Relaxed structures: amorphous SiO2/HfO2 with an oxide layer of 75% Nb and 25% V

Each slab has the added oxide between SiO2 below and HfO2 above. Learned potentials melted, quenched and relaxed it. DFT then relaxed only its middle, for up to 12 steps.

A slab (Hf24Nb6O116Si24V2), relaxed in r2SCAN:
172
Lattice="10.5 0 0 0 10.5 0 0 0 30" pbc="T T F"
O 0.204 5.249 5.296
O 2.096 7.242 5.429
O 9.776 2.42 5.551
O 7.37 8.236 5.634
O 7.091 1.838 5.697
O 10 7.893 5.652
O 4.869 7.239 5.765
O 8.949 10.359 5.76
Si 0.604 6.722 5.917
Si 10.411 3.842 6.133
Si 8.625 1.405 6.183
Si 8.78 8.806 6.233
O 4.255 3.054 6.301
Si 3.409 7.758 6.274
O 3.461 9.398 6.298
Si 6.324 7.329 6.487
Si 5.748 2.313 6.584
O 1.421 3.504 6.716
O 7.015 5.874 6.676
O 9.135 4.276 7.046
O 5.224 0.851 7.105
Si 2.862 2.906 7.223
Si 3.783 0.12 7.33
O 2.651 1.291 7.292
O 6.499 3.457 7.456
Si 7.624 4.631 7.5
O 0.657 6.54 7.534
O 8.755 1.414 7.826
O 3.221 7.095 7.752
O 8.639 8.682 7.881
O 6.136 8.044 7.95
Si 1.826 6.92 8.575
O 3.176 3.6 8.681
Si 7.291 8.768 8.841
O 3.758 9.966 8.791
O 7.843 4.937 9.064
O 7.026 10.352 9.088
O 1.554 8.343 9.222
Si 7.869 1.343 9.26
O 5.158 4.85 9.569
O 2.367 5.827 9.666
O 6.884 2.639 9.841
Si 3.54 4.68 9.802
Si 2.616 9.4 9.849
Si 6.649 4.319 9.997
O 7.568 7.782 10.108
O 9.037 1.445 10.39
O 1.488 10.42 10.416
O 3.44 8.72 11.082
O 3.425 4.197 11.328
O 6.927 5.261 11.323
Si 7.6 6.781 11.399
O 2.434 1.817 11.599
Si 1.468 0.571 11.892
Si 9.201 2.012 11.92
O 9.133 6.407 11.89
O 9.58 3.583 12.243
O 10.491 1.081 12.449
Si 3.205 2.992 12.367
O 6.83 7.658 12.503
O 7.751 1.737 12.622
Si 3.318 8.849 12.707
O 4.66 2.39 12.821
O 2.187 10.017 12.924
Nb 9.72 5.258 13.299
O 4.795 9.19 13.304
O 2.886 7.446 13.411
O 2.208 3.433 13.536
Si 6.239 8.547 13.716
Nb 6.264 2.274 13.857
O 0.731 6.158 13.955
O 6.4 3.975 14.211
O 9.99 9.105 14.2
O 7.209 9.763 14.169
O 8.378 5.789 14.38
Si 2.107 6.733 14.642
O 6.113 7.453 14.923
Nb 8.978 10.315 14.866
O 10.178 3.809 14.986
O 7.968 1.89 15.076
Hf 1.559 2.657 15.241
O 2.643 0.94 15.327
O 5.437 1.427 15.427
O 2.783 5.45 15.382
O 10.403 1.283 15.469
Nb 6.844 5.892 15.73
O 2.039 7.749 15.885
V 8.909 3 15.965
O 3.46 3.149 15.973
O 7.826 4.17 16.329
V 4.006 1.033 16.366
O 5.21 5.217 16.35
Si 3.712 4.65 16.459
O 8.994 10.065 16.687
O 4.125 9.857 16.775
O 1.135 2.565 17.242
O 7.534 6.546 17.24
O 1.173 9.957 17.212
Nb 0.003 0.797 17.464
Hf 2.635 8.674 17.463
O 8.962 2.321 17.594
O 3.792 1.623 18.006
O 3.284 4.732 18.04
O 3.829 7.595 18.729
O 1.269 7.724 18.911
O 9.341 0.355 19.036
Hf 2.292 2.762 19.028
O 1.191 1.095 19.121
O 6.395 4.431 19.059
O 8.881 4.586 19.092
O 8.961 8.113 19.128
O 6.736 0.902 19.202
O 1.181 4.495 19.247
O 6.522 8.177 19.225
Hf 7.741 2.87 19.264
Hf 2.428 6.15 19.398
Hf 7.778 6.312 19.357
Nb 7.831 9.648 19.666
O 3.98 2.781 20.32
O 4.066 9.85 20.32
Hf 5.145 0.97 20.541
Hf 4.961 8.044 20.468
O 9.177 2.615 20.634
Hf 5.198 4.441 20.647
Hf 10.251 4.461 20.633
Hf 10.479 7.994 20.57
Hf 10.483 0.903 20.703
O 3.938 6.061 20.717
O 9.235 6.291 20.822
O 6.479 6.213 20.998
O 1.219 2.685 21.057
O 6.483 2.758 21.064
O 1.23 6.285 21.087
O 1.081 9.687 21.1
O 9.002 9.666 21.12
O 6.447 9.766 21.117
O 0.044 0.972 22.73
O 5.293 0.971 22.731
O 0.044 4.47 22.727
O 5.293 4.471 22.732
O 0.043 7.976 22.729
O 5.294 7.97 22.729
O 2.572 0.975 22.924
O 7.822 0.968 22.929
O 2.572 4.474 22.926
O 7.82 4.467 22.926
O 2.571 7.976 22.921
O 7.821 7.972 22.927
Hf 1.458 2.724 23.212
Hf 6.706 2.718 23.216
Hf 1.457 6.226 23.209
Hf 6.707 6.22 23.214
Hf 1.455 9.725 23.21
Hf 6.707 9.721 23.215
Hf 4.041 0.972 24.316
Hf 9.295 0.97 24.317
Hf 4.043 4.473 24.317
Hf 9.294 4.469 24.313
Hf 4.041 7.974 24.312
Hf 9.294 7.973 24.315
O 0.089 2.724 24.685
O 2.896 2.725 24.741
O 5.338 2.721 24.689
O 8.147 2.721 24.743
O 0.09 6.225 24.683
O 2.897 6.226 24.736
O 5.34 6.225 24.689
O 8.149 6.22 24.738
O 0.085 9.725 24.685
O 2.891 9.725 24.74
O 5.332 9.721 24.683
O 8.143 9.721 24.748

A slab (Hf24Nb6O116Si24V2), relaxed in r2SCAN:
172
Lattice="10.5 0 0 0 10.5 0 0 0 30" pbc="T T F"
O 7.592 0.254 5.382
O 5.003 0.852 5.373
O 8.409 8.034 5.388
O 10.147 10.115 5.608
O 2.281 0.068 5.659
O 4.732 4.597 5.822
O 7.334 5.437 5.76
O 6.743 2.852 5.928
Si 8.635 9.6 5.91
Si 6.46 1.243 6.043
O 3.147 2.494 6.126
O 2.041 4.934 6.096
Si 3.574 0.929 6.171
O 9.927 5.965 6.193
Si 8.407 6.592 6.218
Si 6.264 4.363 6.378
Si 3.355 4.049 6.511
Si 0.918 10.482 6.557
Si 0.693 5.272 6.964
O 0.814 1.424 7.279
O 8.428 9.501 7.519
O 3.861 0.274 7.647
O 6.341 0.931 7.635
O 0.218 3.897 7.628
O 7.872 6.981 7.71
O 5.873 8.886 7.826
O 0.94 9.397 7.761
O 6.105 4.55 8.009
O 3.555 4.084 8.136
O 1.153 6.205 8.191
Si 7.405 8.448 8.215
Si 5.293 10.36 8.287
Si 0.314 2.493 8.37
O 9.287 2.164 8.763
Si 4.897 4.13 9.05
Si 0.876 9.035 9.328
O 10.279 7.852 9.595
O 4.868 2.693 9.723
Si 0.857 6.628 9.685
O 5.388 0.172 9.845
O 1.092 2.848 9.796
O 7.413 8.432 9.837
O 2.099 7.881 9.963
O 4.778 8.158 10.123
O 4.801 5.252 10.156
Si 8.774 2.022 10.331
O 0.932 10.229 10.344
O 7.191 2.079 10.473
Si 5.664 1.6 10.573
O 0.625 5.403 10.635
Si 6.23 8.226 10.928
O 9.219 0.638 11.046
Si 0.481 3.793 11.031
O 9.408 3.332 11.082
Si 3.457 8.154 11.073
Si 4.921 5.845 11.64
Si 0.052 0.002 11.735
O 6.261 6.77 11.677
O 3.547 6.728 11.85
O 3.386 9.461 11.931
O 5.091 1.444 12.059
O 6.216 9.367 12.054
O 1.008 3.725 12.531
O 10.293 9.082 12.497
O 0.788 1.052 12.659
O 4.966 4.678 12.738
Nb 4.964 10.373 13.157
Hf 0.177 2.458 13.924
O 8.914 1.659 14.005
Si 10.393 8.524 14.039
O 0.292 6.932 14.143
O 3.322 0.367 14.168
O 4.729 8.526 14.17
O 6.293 0.434 14.34
Nb 4.313 4.578 14.537
O 2.824 5.731 14.617
O 8.941 8.667 14.74
O 3.654 3.02 14.818
O 1.062 9.347 14.796
O 7.919 3.639 15.209
Nb 7.54 1.702 15.384
Nb 1.137 5.776 15.416
O 1 1.51 15.471
O 8.145 6.271 15.506
O 0.392 3.997 15.565
O 5.758 5.134 15.625
Nb 2.285 0.043 15.657
V 4.978 8.568 15.819
Si 8.2 7.843 15.938
Si 7.341 4.929 15.995
O 6.67 8.4 16.11
O 5.918 2.302 16.165
O 4.29 10.076 16.301
O 4.006 7.361 16.497
O 8.311 1.11 16.916
O 1.342 6.685 16.904
O 2.76 1.399 17.073
Hf 1.141 2.73 17.315
O 8.883 8.116 17.338
O 1.972 9.275 17.303
O 2.445 4.258 17.369
Hf 4.739 1.504 17.475
O 7.516 4.772 17.573
O 0.294 0.901 17.988
Nb 2.973 7.636 18.244
O 5.676 0.237 18.48
O 10.063 3.196 18.723
V 1.056 9.991 18.726
O 4.793 2.934 18.927
O 4.093 8.832 18.886
O 4.01 6.134 19.043
Hf 8.869 0.918 19.065
O 9.491 6.167 19.147
Hf 3.181 4.201 19.239
O 1.99 2.551 19.313
Hf 8.427 4.399 19.255
Hf 8.544 8.086 19.318
O 9.99 9.568 19.317
O 1.553 7.593 19.503
O 7.557 2.431 19.575
O 6.647 7.553 19.602
O 7.636 9.957 19.796
O 2.018 10.481 19.882
Hf 5.618 9.702 20.169
O 1.655 4.794 20.439
O 6.849 4.777 20.45
Hf 0.336 6.345 20.636
Hf 5.427 6.312 20.585
Hf 5.901 2.848 20.681
Hf 0.562 2.935 20.674
O 9.808 1.381 20.807
O 5.102 1.007 21.006
O 4.416 4.415 21.005
O 9.693 4.471 21.039
O 9.535 7.817 21.07
O 4.653 8.058 21.122
O 2.682 2.784 22.643
O 2.679 6.288 22.647
O 2.678 9.78 22.643
O 7.931 2.788 22.654
O 7.927 6.29 22.66
O 7.925 9.783 22.655
O 5.211 2.784 22.844
O 10.458 2.786 22.848
O 5.21 6.284 22.841
O 10.456 6.285 22.847
O 5.207 9.781 22.849
O 10.454 9.781 22.852
Hf 4.098 1.032 23.126
Hf 9.346 1.033 23.137
Hf 4.096 4.533 23.125
Hf 9.344 4.534 23.14
Hf 4.093 8.032 23.128
Hf 9.34 8.034 23.142
Hf 1.436 2.782 24.231
Hf 6.681 2.782 24.237
Hf 1.43 6.282 24.233
Hf 6.675 6.283 24.241
Hf 1.434 9.78 24.233
Hf 6.679 9.781 24.241
O 2.729 1.03 24.596
O 7.976 1.035 24.608
O 2.729 4.529 24.6
O 7.975 4.53 24.615
O 2.729 8.035 24.607
O 7.975 8.037 24.62
O 0.289 1.034 24.66
O 5.534 1.034 24.66
O 0.288 4.536 24.662
O 5.532 4.536 24.657
O 0.287 8.03 24.664
O 5.532 8.03 24.66

A slab (Hf24Nb6O116Si24V2), relaxed in r2SCAN:
172
Lattice="10.5 0 0 0 10.5 0 0 0 30" pbc="T T F"
O 1.678 7.81 5.248
O 2.26 10.498 5.481
O 1.025 2.388 5.691
O 1.518 5.007 5.746
O 9.948 6.637 5.714
O 4.038 8.484 5.9
O 7.526 5.428 6.019
Si 1.042 6.544 6.03
Si 2.509 8.99 6.006
O 3.497 2.172 6.346
Si 2.102 1.363 6.356
O 5.747 3.474 6.421
O 9.637 4.157 6.439
O 5.216 6.1 6.381
O 5.687 0.768 6.506
Si 0.705 3.779 6.466
Si 9.001 5.64 6.568
Si 6.244 4.941 6.867
Si 4.938 7.596 6.909
Si 4.978 2.168 6.961
O 6.199 8.6 7.181
O 1.365 6.654 7.629
O 2.074 9.091 7.559
Si 6.011 10.142 7.648
O 1.629 1.094 7.905
O 0.963 3.523 8.068
O 8.922 6.267 8.06
O 7.383 0.137 8.315
O 4.189 7.248 8.277
O 9.574 1.588 8.364
O 6.573 4.87 8.474
O 4.911 2.234 8.604
Si 1.471 7.997 8.554
Si 0.591 2.062 8.708
O 4.709 10.22 8.673
O 10.448 8.305 8.981
Si 8.236 1.189 9.183
Si 9.55 7.005 9.333
O 7.406 2.541 9.36
Si 4.584 1.04 9.671
Si 7.146 4.065 9.756
Si 3.787 7.083 9.815
O 2.317 7.736 9.89
O 0.037 5.983 10.168
O 0.685 2.083 10.309
O 3.823 5.534 10.317
O 8.357 7.491 10.318
O 8.512 4.569 10.409
O 8.503 0.42 10.562
O 3.236 1.239 10.614
O 6.097 4.273 10.932
O 4.698 7.905 10.883
O 5.504 1.309 11.045
Si 9.721 5.144 11.3
Si 4.705 4.805 11.482
Si 4.156 1.848 11.895
Si 0.4 2.362 11.867
Si 8.654 7.688 11.915
O 3.999 3.467 12.033
O 10.415 3.899 12.035
Si 8.924 0.018 12.059
O 9.598 9.022 12.076
O 9.307 6.271 12.405
Si 4.582 7.514 12.449
O 9.889 1.247 12.506
O 5.006 5.948 12.625
O 7.292 7.937 12.708
O 1.705 2.219 12.791
O 3.039 7.523 13.036
O 7.673 10.38 13.08
O 4.068 1.279 13.424
O 5.143 8.747 13.357
Si 6.749 9.165 13.737
O 1.65 9.769 13.688
Hf 2.068 1.117 14.348
Nb 2.765 8.575 14.574
O 6.126 10.409 14.822
O 7.088 8.257 15.156
O 0.302 1.03 15.415
O 3.393 10.251 15.385
Nb 4.984 1.095 15.475
O 9.534 6.507 15.502
O 3.141 2.457 15.726
O 4.221 7.514 15.651
O 1.476 7.75 15.709
O 6.254 2.597 15.753
O 6.383 5.372 15.789
Nb 5.943 7.146 16.089
O 9.616 9.098 16.11
V 10.363 7.509 16.373
V 10.12 0.177 16.7
Nb 6.582 3.873 17.056
O 1.86 5.139 17.09
O 4.998 0.708 17.245
O 8.818 1.134 17.206
Nb 2.807 3.605 17.255
O 8.295 4.504 17.396
O 4.733 4.355 17.51
O 1.11 0.027 17.643
O 1.341 2.622 17.917
O 6.027 7.214 17.967
O 10.226 6.936 18.11
O 6.641 2.333 18.722
O 9.549 9.686 18.782
O 3.437 2.196 18.886
Hf 8.607 5.718 19.049
O 3.108 7.239 18.963
Nb 1.7 1.077 19.126
O 6.644 4.988 19.146
O 6.684 10.098 19.112
Hf 8.375 0.828 19.203
O 10.279 4.617 19.177
O 3.081 4.719 19.174
Hf 1.419 5.942 19.169
Hf 4.777 6.025 19.199
O 3.221 10.218 19.168
Hf 5.028 0.833 19.272
O 10.292 1.523 19.533
O 8.32 7.507 20.15
O 1.153 7.527 20.443
Hf 10.049 8.804 20.432
O 5.037 7.531 20.549
Hf 3.069 8.681 20.452
Hf 10.257 3.25 20.644
Hf 6.702 3.482 20.553
Hf 6.671 8.726 20.569
O 8.338 2.297 20.703
Hf 3.309 3.404 20.663
O 1.656 2.251 20.798
O 5.048 2.258 20.812
O 1.338 10.036 20.831
O 1.449 4.81 21.036
O 4.898 4.847 20.993
O 8.463 4.802 20.951
O 4.928 10.025 20.997
O 8.404 10.041 21.05
O 3.171 3.663 22.664
O 6.673 3.663 22.666
O 10.173 3.665 22.668
O 3.172 8.914 22.653
O 6.67 8.916 22.654
O 10.173 8.919 22.652
O 3.171 0.94 22.848
O 10.172 0.944 22.849
O 10.173 6.19 22.848
O 6.672 0.94 22.852
O 3.172 6.187 22.859
O 6.673 6.188 22.858
Hf 1.421 5.073 23.148
Hf 4.922 5.074 23.149
Hf 8.423 5.073 23.15
Hf 1.421 10.325 23.135
Hf 4.92 10.324 23.134
Hf 8.422 10.327 23.134
Hf 3.172 2.406 24.244
Hf 6.672 2.406 24.246
Hf 10.172 2.406 24.248
Hf 3.172 7.662 24.241
Hf 6.673 7.662 24.24
Hf 10.173 7.661 24.235
O 1.423 3.699 24.62
O 4.921 3.699 24.619
O 8.421 3.699 24.622
O 1.421 8.952 24.606
O 4.92 8.953 24.607
O 8.418 8.952 24.603
O 1.422 1.256 24.666
O 4.92 1.257 24.664
O 8.422 1.257 24.668
O 1.417 6.512 24.67
O 4.922 6.512 24.673
O 8.426 6.513 24.67

A slab (Hf24Nb6O116Si24V2), relaxed in r2SCAN:
172
Lattice="10.5 0 0 0 10.5 0 0 0 30" pbc="T T F"
O 0.426 2.668 5.249
O 5.72 2.302 5.314
O 3.056 2.138 5.371
O 8.345 2.953 5.401
O 6.562 4.777 5.88
Si 6.883 3.196 6.009
Si 9.728 3.36 6.109
Si 4.426 1.811 6.162
Si 1.737 2.535 6.205
O 10.031 4.957 6.235
O 4.343 6.039 6.204
O 3.531 8.483 6.282
O 1.696 6.511 6.383
O 4.562 0.267 6.538
Si 3.181 6.99 6.784
Si 5.746 5.693 6.928
O 1.871 3.975 6.973
Si 0.891 5.282 7.075
O 1.403 1.349 7.281
O 6.633 6.939 7.416
Si 4.098 9.515 7.405
O 4.299 2.592 7.585
O 6.863 2.815 7.604
O 9.836 2.84 7.664
O 9.449 0.381 8.139
Si 0.095 1.511 8.236
O 5.412 4.876 8.29
O 5.341 8.984 8.294
Si 5.512 3.273 8.404
O 3.284 7.019 8.419
O 7.892 8.933 8.466
O 0.522 5.616 8.613
Si 6.588 8.017 8.621
O 2.936 9.624 8.557
O 10.074 7.977 8.827
Si 9.364 9.437 8.96
Si 2.924 8.233 9.471
Si 0.317 6.802 9.684
O 0.316 1.862 9.783
O 5.473 2.781 9.932
O 6.525 7.324 10.088
O 1.626 7.62 10.222
O 10.113 9.943 10.381
O 3.979 8.669 10.58
O 10.074 6.02 10.903
Si 0.114 0.87 11.036
Si 4.779 2.353 11.329
O 4.52 0.758 11.371
O 3.349 3.113 11.491
Si 6.36 7.618 11.689
Si 4.545 9.683 11.717
O 1.432 1.327 11.881
O 6.118 9.236 11.86
O 9.447 1.086 12.148
O 0.854 4.066 12.187
Si 1.953 2.838 12.299
Si 10.08 5.128 12.284
O 5.108 6.89 12.414
O 5.904 2.779 12.47
O 7.685 7.151 12.476
O 8.798 4.064 12.55
O 3.669 9.212 12.98
O 9.11 9.123 13.244
Nb 7.536 2.901 13.422
O 9.897 6.321 13.409
O 2.443 6.528 13.402
Si 9.202 0.214 13.51
Si 8.796 7.528 13.599
O 2.393 2.694 13.838
Nb 3.822 7.452 13.779
O 7.925 1.116 14.009
O 10.421 0.361 14.596
O 4.687 0.431 14.703
O 7.273 3.608 15.022
O 4.991 6.361 15.124
O 8.219 7.593 15.121
Si 2.214 3.395 15.255
O 0.531 8.273 15.324
O 0.782 4.084 15.441
O 3.42 8.559 15.535
O 3.687 3.978 15.709
Si 0.137 9.773 15.786
Nb 4.481 10.005 16.125
O 2.59 6.229 16.345
V 4.291 5.706 16.492
O 6.136 9.038 16.514
O 5.685 1.929 16.639
O 2.144 2.364 16.551
O 9.235 9.713 16.663
O 1.336 9.972 16.849
O 9.029 1.886 16.853
Nb 1.6 7.729 16.906
Nb 7.815 8.295 16.878
Hf 0.127 3.091 17.101
Hf 7.356 3.229 17.205
O 9.062 4.398 17.24
Nb 4.117 2.585 17.28
O 5.443 4.328 17.378
O 3.611 0.617 17.466
O 0.213 6.908 17.74
O 4.777 6.668 17.763
O 7.899 6.787 17.84
O 3.083 4.642 18.405
O 2.639 8.416 18.443
Hf 9.04 0.553 18.549
O 0.473 1.538 18.515
O 7.388 1.865 18.701
O 7.791 9.376 18.716
O 0.485 4.055 18.905
Hf 1.986 10.446 18.889
Hf 9.33 5.456 19.029
O 4.296 2.604 19.14
O 7.327 4.434 19.071
O 0.141 9.604 19.169
Hf 5.359 5.247 19.351
V 2.217 5.215 19.773
O 3.88 10.3 19.834
O 0.858 6.277 20.046
O 5.895 7.029 20.03
O 3.496 6.239 20.313
O 8.93 6.975 20.273
O 9.176 1.529 20.405
Hf 4.012 8.339 20.436
O 1.969 1.326 20.548
Hf 0.378 2.605 20.467
Hf 7.392 2.812 20.544
Hf 7.407 8.347 20.475
Hf 0.182 8.18 20.566
Hf 4.12 1.56 20.837
O 9.229 4.094 20.883
O 6.007 1.457 21.033
O 2.112 4 20.994
O 5.707 4.171 21.016
O 2.088 8.96 20.994
O 5.693 9.249 21.109
O 9.099 9.33 21.13
O 0.418 2.844 22.675
O 3.92 2.844 22.672
O 7.428 2.842 22.675
O 0.418 8.095 22.664
O 3.919 8.096 22.665
O 7.423 8.091 22.667
O 0.418 0.122 22.859
O 3.922 0.122 22.861
O 7.421 0.119 22.856
O 0.416 5.369 22.867
O 3.918 5.368 22.868
O 7.42 5.368 22.867
Hf 2.168 9.508 23.145
Hf 5.67 9.505 23.149
Hf 9.169 9.502 23.145
Hf 2.166 4.255 23.158
Hf 5.669 4.256 23.159
Hf 9.168 4.251 23.162
Hf 0.418 1.587 24.255
Hf 3.921 1.591 24.254
Hf 7.422 1.584 24.254
Hf 0.417 6.843 24.251
Hf 3.916 6.844 24.251
Hf 7.419 6.841 24.254
O 2.17 2.881 24.629
O 5.668 2.882 24.629
O 9.169 2.879 24.637
O 2.165 8.135 24.617
O 5.665 8.136 24.623
O 9.169 8.134 24.623
O 2.169 0.44 24.674
O 5.673 0.44 24.677
O 9.167 0.435 24.675
O 2.166 5.694 24.682
O 5.668 5.696 24.681
O 9.166 5.692 24.684

A slab (Hf24Nb6O116Si24V2), relaxed in r2SCAN:
172
Lattice="10.5 0 0 0 10.5 0 0 0 30" pbc="T T F"
O 8.34 2.939 5.238
O 9.342 5.638 5.477
O 2.795 9.296 5.668
O 4.373 0.968 5.826
O 0.444 3.66 5.836
O 0.24 7.899 5.802
Si 9.357 4.074 5.924
O 2.63 5.498 5.942
O 7.881 7.636 6.198
O 5.598 9.187 6.248
Si 9.432 7.019 6.345
O 2.979 3.093 6.443
O 5.832 3.13 6.366
Si 4.148 9.952 6.373
O 5.072 6.774 6.536
Si 1.552 8.604 6.541
Si 7.42 2.819 6.646
Si 1.805 4.212 6.568
Si 4.413 2.364 6.674
Si 6.339 7.835 6.812
Si 3.541 6.37 6.991
O 8.438 3.956 7.322
O 2.469 7.542 7.405
O 0.802 9.751 7.404
O 7.462 1.465 7.579
O 9.897 6.681 7.885
O 1.189 4.68 8.025
O 3.784 10.035 7.966
O 4.423 2.023 8.263
O 3.766 5.393 8.265
O 6.7 7.83 8.39
Si 0.62 0.262 8.644
O 9.77 1.144 8.63
O 1.883 1.278 8.644
Si 3.447 0.871 8.828
Si 0.252 5.694 8.886
Si 8.202 1.289 9.034
O 7.875 2.76 9.627
O 7.437 5.423 9.641
Si 6.745 6.882 9.746
O 9.85 4.681 9.761
Si 4.257 5.295 9.767
O 5.189 6.542 9.973
O 1.025 6.616 10.004
O 8.142 0.093 10.111
O 0.332 10.048 10.131
Si 8.373 4.195 10.197
O 2.96 8.296 10.323
O 3.569 0.518 10.368
O 4.632 3.889 10.484
O 5.357 9.316 10.909
Si 9.569 0.122 11.037
O 3.107 5.565 10.998
Si 2.202 7.042 11.031
Si 3.771 9.565 11.014
O 7.178 7.572 11.141
O 9.813 1.686 11.493
O 8.319 3.886 11.795
Si 3.992 4.239 11.979
Si 6.08 8.395 12.041
O 9.212 9.813 12.38
Si 8.744 2.464 12.501
O 3.269 9.631 12.528
O 2.203 7.279 12.626
O 7.527 1.334 12.661
O 2.983 3.231 12.667
O 4.854 7.593 12.776
O 5.074 4.797 12.971
O 6.811 9.265 13.153
Si 3.403 8.216 13.335
Si 7.968 10.37 13.32
O 9.23 2.732 13.995
O 7.754 5.592 14.433
Nb 3.186 2.563 14.552
O 0.023 5.633 14.635
O 0.394 9.927 14.608
O 3.313 0.788 14.654
Nb 6.048 4.84 14.743
O 8.248 0.107 14.896
O 3.385 8.476 14.88
O 4.71 3.184 15.395
V 9.229 5.273 15.477
O 1.81 3 15.607
O 5.725 10.059 15.653
Hf 8.581 2.099 15.814
O 7.029 3.479 15.824
O 5.259 5.877 15.831
Nb 3.983 9.918 16.109
V 0.318 10.071 16.185
O 6.941 7.948 16.546
O 10.284 1.28 16.604
O 9.537 3.735 16.556
Nb 7.49 9.54 16.692
O 1.896 9.936 16.716
O 9.174 6.212 16.848
O 9.427 9.093 16.892
O 7.205 1.23 17.075
O 4.257 1.187 17.362
Hf 5.825 2.699 17.394
Hf 0.856 2.967 17.432
O 4.261 8.763 17.502
O 1.009 4.843 17.799
O 4.313 4.033 18.274
O 7.244 3.723 18.543
Hf 9.714 5.178 18.647
O 7.58 9.556 18.746
O 0.17 7.186 18.832
O 2.043 2.449 18.99
O 9.991 3.127 19.114
O 2.76 6.671 19.128
O 8.237 6.688 19.188
O 2.487 10.089 19.204
O 10.216 10.088 19.178
Nb 9.356 8.49 19.337
Hf 3.705 1.21 19.361
Hf 3.76 8.477 19.383
O 5.611 1.95 19.578
Nb 4.04 5.24 19.612
O 5.175 6.995 19.767
O 4.939 9.983 20.115
Hf 7.045 3.174 20.415
O 0.13 5.095 20.44
Hf 6.834 10.249 20.516
Hf 0.892 3.087 20.596
Hf 6.921 6.459 20.62
Hf 1.243 6.757 20.578
O 5.58 4.731 20.661
Hf 1.104 10.262 20.71
O 2.747 4.78 20.945
O 7.83 1.373 21.035
O 10.457 8.371 20.997
O 7.793 8.458 21.012
O 2.768 1.345 21.141
O 0.125 1.391 21.133
O 8.06 4.831 21.085
O 2.619 8.357 21.125
O 1.502 3.129 22.733
O 6.753 3.129 22.723
O 1.503 6.628 22.735
O 6.754 6.628 22.723
O 1.502 10.13 22.734
O 6.753 10.13 22.724
O 4.028 3.124 22.929
O 9.28 3.126 22.924
O 4.028 6.623 22.927
O 9.281 6.626 22.922
O 4.028 10.124 22.929
O 9.28 10.124 22.925
Hf 2.915 1.375 23.221
Hf 8.167 1.375 23.209
Hf 2.915 4.874 23.22
Hf 8.167 4.875 23.208
Hf 2.916 8.374 23.219
Hf 8.167 8.374 23.208
Hf 0.25 3.124 24.316
Hf 5.504 3.123 24.31
Hf 0.249 6.624 24.316
Hf 5.504 6.623 24.309
Hf 0.25 10.123 24.316
Hf 5.504 10.123 24.311
O 1.544 1.378 24.693
O 4.357 1.373 24.742
O 6.797 1.377 24.681
O 9.603 1.374 24.736
O 1.544 4.875 24.692
O 4.357 4.874 24.741
O 6.797 4.876 24.679
O 9.603 4.876 24.738
O 1.545 8.377 24.69
O 4.356 8.373 24.741
O 6.796 8.376 24.678
O 9.602 8.373 24.738
